Relaxed point defects in AlZn2O3F (P41)

Each is one defect in a periodic cell, named by the atoms that it adds and removes. Nearby atoms may have rearranged, and its site needn't be the most stable one. Unless it was free, the lattice is the bulk crystal's, which may come from another functional.

One interstitial H atom (Al16F16HO48Zn32, charge +1), relaxed in r2SCAN:
113
Lattice="-11.7759 0 0 0 -11.7759 0 -5.8879 -5.8879 8.4167" pbc="T T T"
Al -11.715 -10.385 -0.001
Al -5.851 -10.395 0.003
O -10.369 -9.082 0.03
O -4.496 -9.085 0.029
O -10.369 -3.198 0.015
O -1.395 -5.715 0.143
Zn -3.045 -4.542 0.132
O -7.281 -11.618 0.169
O -1.39 -11.584 0.174
Zn -8.92 -10.429 0.184
Zn -3.044 -10.421 0.197
O -7.296 -5.748 0.176
Zn -8.932 -4.56 0.189
Zn -10.522 -7.398 0.926
Zn -4.643 -7.397 0.927
Zn -10.511 -1.522 0.937
Zn -4.68 -1.528 0.94
O -5.915 -4.497 1.849
O -11.817 -10.408 1.893
O -5.937 -10.409 1.892
O -11.813 -4.523 1.871
F -8.694 -13.058 2.015
F -2.813 -13.063 1.968
F -8.696 -7.174 2.036
F -2.79 -7.161 2.003
Al -13.151 -11.719 2.094
Al -7.266 -11.714 2.101
O -8.581 -10.368 2.142
O -2.689 -10.364 2.147
Al -13.151 -5.816 2.072
Al -7.252 -5.824 2.094
O -8.578 -4.491 2.143
O -2.703 -4.471 2.086
O -11.936 -13.163 2.248
O -6.061 -13.163 2.265
Zn -13.115 -8.903 2.274
Zn -7.235 -8.908 2.285
O -11.919 -7.257 2.268
O -6.044 -7.261 2.267
Zn -13.129 -3.021 2.251
Zn -7.254 -3.023 2.283
Zn -10.26 -10.581 3.018
Zn -4.377 -10.528 3.038
Zn -10.266 -4.641 3.042
Zn -4.365 -4.623 3.026
O -13.162 -11.846 3.967
O -7.264 -11.816 3.99
O -13.129 -5.9 3.975
O -7.244 -5.924 3.996
F -10.514 -14.604 4.112
F -4.621 -14.575 4.106
F -4.605 -8.674 4.1
O -13.206 -14.473 4.207
O -7.306 -14.462 4.235
Al -11.852 -13.172 4.188
Al -5.957 -13.146 4.201
F -10.48 -8.691 4.162
O -13.161 -8.564 4.243
Al -11.841 -7.22 4.174
Al -5.925 -7.249 4.186
O -7.309 -8.557 4.255
Zn -8.749 -7.242 4.337
Zn -14.666 -13.14 4.369
Zn -8.763 -13.123 4.387
O -10.419 -11.959 4.364
O -4.52 -11.934 4.363
Zn -14.633 -7.214 4.367
O -10.343 -6.071 4.408
O -4.491 -6.024 4.354
Zn -13.154 -10.29 5.084
Zn -7.156 -10.258 5.139
Zn -7.125 -4.358 5.139
Zn -13.05 -4.347 5.146
O -11.757 -13.189 6.083
O -5.865 -13.139 6.089
O -11.726 -7.235 6.086
O -5.801 -7.248 6.063
F -14.903 -10.482 6.199
F -9.093 -10.456 6.164
F -14.87 -4.595 6.223
F -8.991 -4.645 6.226
O -14.989 -13.172 6.33
O -9.102 -13.179 6.345
Al -10.449 -11.876 6.292
Al -4.542 -11.833 6.294
Zn -10.757 -8.91 6.266
O -14.956 -7.28 6.325
Al -10.438 -5.906 6.325
Al -4.492 -5.926 6.293
O -11.647 -16.279 6.476
O -5.735 -16.281 6.477
Zn -10.435 -14.651 6.486
Zn -4.556 -14.629 6.491
O -11.769 -10.516 6.459
O -5.749 -10.383 6.464
Zn -16.29 -8.757 6.474
O -9.032 -7.297 6.502
Zn -13.31 -13.032 7.241
Zn -7.417 -13.027 7.245
H -9.321 -7.884 7.244
Zn -13.305 -7.122 7.259
Zn -7.205 -7.078 7.297
O -16.314 -11.735 8.185
O -10.435 -11.72 8.181
O -16.311 -5.849 8.193
O -10.434 -5.846 8.203
F -13.068 -14.866 8.337
F -7.166 -14.849 8.338
F -13.04 -8.979 8.299
O -10.348 -9.02 8.263
F -7.173 -8.949 8.295
Al -17.611 -10.401 8.391
Al -11.757 -10.423 8.388

One interstitial H atom (Al16F16HO48Zn32, charge -1), relaxed in r2SCAN:
113
Lattice="-11.7759 0 0 0 -11.7759 0 -5.8879 -5.8879 8.4167" pbc="T T T"
Al -11.712 -10.397 0.049
Al -5.861 -10.428 0.027
O -10.392 -3.178 0.035
O -10.387 -9.067 0.067
O -4.514 -9.119 0.075
Zn -3.076 -4.523 0.147
O -7.294 -11.643 0.184
O -1.375 -11.605 0.208
Zn -3.043 -10.452 0.21
Zn -8.942 -10.432 0.242
O -7.307 -5.721 0.176
O -1.426 -5.692 0.165
Zn -8.942 -4.536 0.183
Zn -4.67 -1.563 0.904
Zn -10.566 -7.384 0.989
Zn -4.673 -7.43 0.96
Zn -10.532 -1.503 0.967
O -5.949 -10.427 1.915
F -8.659 -7.135 1.947
O -11.863 -4.478 1.881
O -5.946 -4.507 1.868
F -8.692 -13.078 2.03
F -2.819 -13.041 2.025
O -11.775 -10.41 1.958
Al -13.12 -11.696 2.14
Al -7.282 -11.729 2.127
F -2.906 -7.106 2.06
Al -7.28 -5.822 2.096
Al -1.456 -5.765 2.071
O -8.598 -4.465 2.138
O -2.752 -4.422 2.112
O -8.596 -10.39 2.178
O -2.682 -10.358 2.167
O -12.095 -7.178 2.167
O -11.945 -13.16 2.29
O -6.049 -13.167 2.277
Zn -13.101 -8.897 2.267
Zn -7.261 -8.918 2.312
O -6.066 -7.263 2.29
Zn -13.164 -2.986 2.275
Zn -7.251 -3.019 2.289
Zn -4.378 -10.524 3.05
Zn -10.294 -4.583 3.024
Zn -4.41 -4.629 3.044
Zn -10.214 -10.373 3.302
F -10.429 -8.215 3.472
O -13.146 -11.816 4.021
O -7.267 -11.829 4.014
O -13.186 -5.878 3.981
O -7.279 -5.913 3.996
F -10.541 -14.608 4.134
F -4.626 -14.565 4.143
F -4.591 -8.665 4.123
Al -11.836 -7.159 4.123
O -13.22 -14.46 4.244
Al -11.849 -13.167 4.228
Al -5.958 -13.144 4.22
O -13.133 -8.549 4.22
Al -5.961 -7.235 4.214
O -7.298 -14.472 4.252
O -7.278 -8.561 4.261
Zn -14.658 -13.101 4.411
Zn -8.763 -13.145 4.436
O -10.402 -12.021 4.425
O -4.524 -11.925 4.388
Zn -14.643 -7.229 4.379
Zn -8.793 -7.234 4.383
O -4.524 -6.016 4.386
O -10.438 -5.915 4.405
H -9.847 -9.591 4.897
Zn -13.011 -10.228 5.139
Zn -7.22 -10.249 5.171
Zn -7.161 -4.371 5.177
Zn -13.046 -4.35 5.167
O -11.713 -7.283 6.042
O -11.776 -13.205 6.128
O -5.881 -13.12 6.117
O -5.85 -7.222 6.107
F -14.895 -10.475 6.222
F -14.887 -4.585 6.246
Al -4.551 -11.81 6.323
Zn -10.381 -8.844 6.298
O -14.972 -7.274 6.338
O -9.076 -7.23 6.343
Al -10.424 -5.952 6.316
Al -4.521 -5.92 6.321
F -8.987 -4.582 6.277
O -9.121 -13.292 6.39
O -15.009 -13.162 6.366
Al -10.433 -11.91 6.352
F -8.815 -10.783 6.437
O -11.671 -16.309 6.519
O -5.749 -16.265 6.508
Zn -10.471 -14.697 6.522
Zn -4.578 -14.616 6.533
O -11.691 -10.5 6.506
O -5.757 -10.367 6.477
Zn -4.561 -8.731 6.494
Zn -13.264 -7.143 7.222
Zn -13.324 -13.017 7.273
Zn -7.45 -13.002 7.276
Zn -7.411 -7.098 7.257
O -10.456 -11.769 8.236
O -16.339 -11.717 8.214
O -10.437 -5.862 8.216
O -16.307 -5.843 8.215
O -10.412 -9.081 8.331
F -13.088 -8.972 8.313
F -7.187 -8.935 8.323
F -13.087 -14.877 8.36
F -7.177 -14.866 8.367
Al -17.644 -10.381 8.411
Al -11.751 -10.414 8.38

One interstitial H atom (Al16F16HO48Zn32, atomic moments summing to 0.7 μB), relaxed in r2SCAN:
113
Lattice="-11.7759 0 0 0 -11.7759 0 -5.8879 -5.8879 8.4167" pbc="T T T"
Al -11.748 -10.399 0.001
Al -5.87 -10.407 0.008
O -10.4 -9.081 0.038
O -4.526 -9.094 0.045
O -10.392 -3.194 0.036
O -4.504 -3.192 0.033
O -7.302 -11.626 0.171
O -1.412 -11.61 0.177
Zn -8.944 -10.43 0.188
Zn -3.057 -10.429 0.185
O -7.296 -5.725 0.163
O -1.403 -5.73 0.175
Zn -3.05 -4.553 0.185
Zn -8.937 -4.541 0.184
Zn -10.564 -7.4 0.945
Zn -10.547 -1.514 0.941
Zn -4.66 -1.508 0.941
Zn -4.669 -7.417 0.953
O -11.845 -10.41 1.888
O -5.961 -10.416 1.897
O -11.843 -4.508 1.89
O -5.953 -4.52 1.888
F -8.711 -13.061 2.024
F -2.822 -13.047 2.024
F -8.708 -7.16 2.012
F -2.85 -7.151 2.032
Al -13.169 -11.708 2.108
Al -7.287 -11.723 2.107
O -8.603 -10.377 2.143
O -2.715 -10.365 2.143
Al -13.181 -5.812 2.095
Al -7.285 -5.827 2.101
O -8.6 -4.479 2.141
O -2.718 -4.465 2.139
O -11.998 -7.241 2.241
O -6.066 -13.159 2.272
O -11.952 -13.146 2.275
Zn -13.143 -8.904 2.285
Zn -7.265 -8.912 2.286
O -6.077 -7.268 2.278
Zn -13.142 -3.011 2.286
Zn -7.256 -3.022 2.288
Zn -10.29 -10.531 3.044
Zn -4.398 -10.519 3.043
Zn -10.286 -4.626 3.038
Zn -4.398 -4.624 3.044
F -10.589 -8.612 3.873
O -13.153 -11.798 4.002
O -7.276 -11.818 3.997
O -13.169 -5.91 3.994
O -7.279 -5.925 3.998
F -10.526 -14.563 4.113
F -4.628 -14.563 4.125
F -4.626 -8.673 4.116
O -7.308 -14.464 4.243
O -13.206 -14.447 4.242
Al -11.851 -13.132 4.21
Al -5.965 -13.141 4.208
O -13.211 -8.561 4.243
O -7.302 -8.574 4.243
Al -11.864 -7.238 4.178
Al -5.962 -7.245 4.206
Zn -14.659 -13.1 4.396
Zn -8.77 -13.129 4.408
O -10.4 -11.924 4.397
O -4.528 -11.922 4.379
Zn -14.669 -7.222 4.386
Zn -8.78 -7.224 4.394
O -10.418 -6.028 4.376
O -4.531 -6.027 4.377
Zn -7.145 -10.265 5.15
Zn -13.07 -4.352 5.143
Zn -13.022 -10.237 5.153
Zn -7.17 -4.366 5.153
H -9.238 -9.105 5.295
O -11.768 -13.132 6.103
O -5.879 -13.124 6.102
O -11.742 -7.259 6.085
O -5.863 -7.244 6.096
F -14.874 -10.491 6.23
F -14.897 -4.596 6.231
F -9.022 -4.582 6.223
O -15.005 -13.175 6.35
Al -10.412 -11.865 6.337
Al -4.542 -11.825 6.315
O -14.994 -7.278 6.347
Al -10.445 -5.918 6.306
Al -4.541 -5.933 6.312
O -9.124 -13.25 6.359
F -8.858 -10.722 6.377
O -9.086 -7.213 6.382
O -11.672 -16.282 6.483
O -5.763 -16.273 6.483
Zn -10.485 -14.655 6.5
Zn -4.58 -14.627 6.5
O -11.591 -10.382 6.471
O -5.741 -10.379 6.481
Zn -10.429 -8.721 6.518
Zn -4.552 -8.744 6.495
Zn -13.307 -7.138 7.246
Zn -13.325 -13.022 7.256
Zn -7.445 -13.018 7.256
Zn -7.392 -7.126 7.273
O -16.324 -11.729 8.206
O -10.451 -11.75 8.224
O -16.331 -5.844 8.204
O -10.453 -5.84 8.203
F -13.095 -14.865 8.337
F -7.2 -14.865 8.333
F -13.071 -8.982 8.312
F -7.19 -8.966 8.326
Al -17.631 -10.402 8.415
Al -11.738 -10.407 8.414
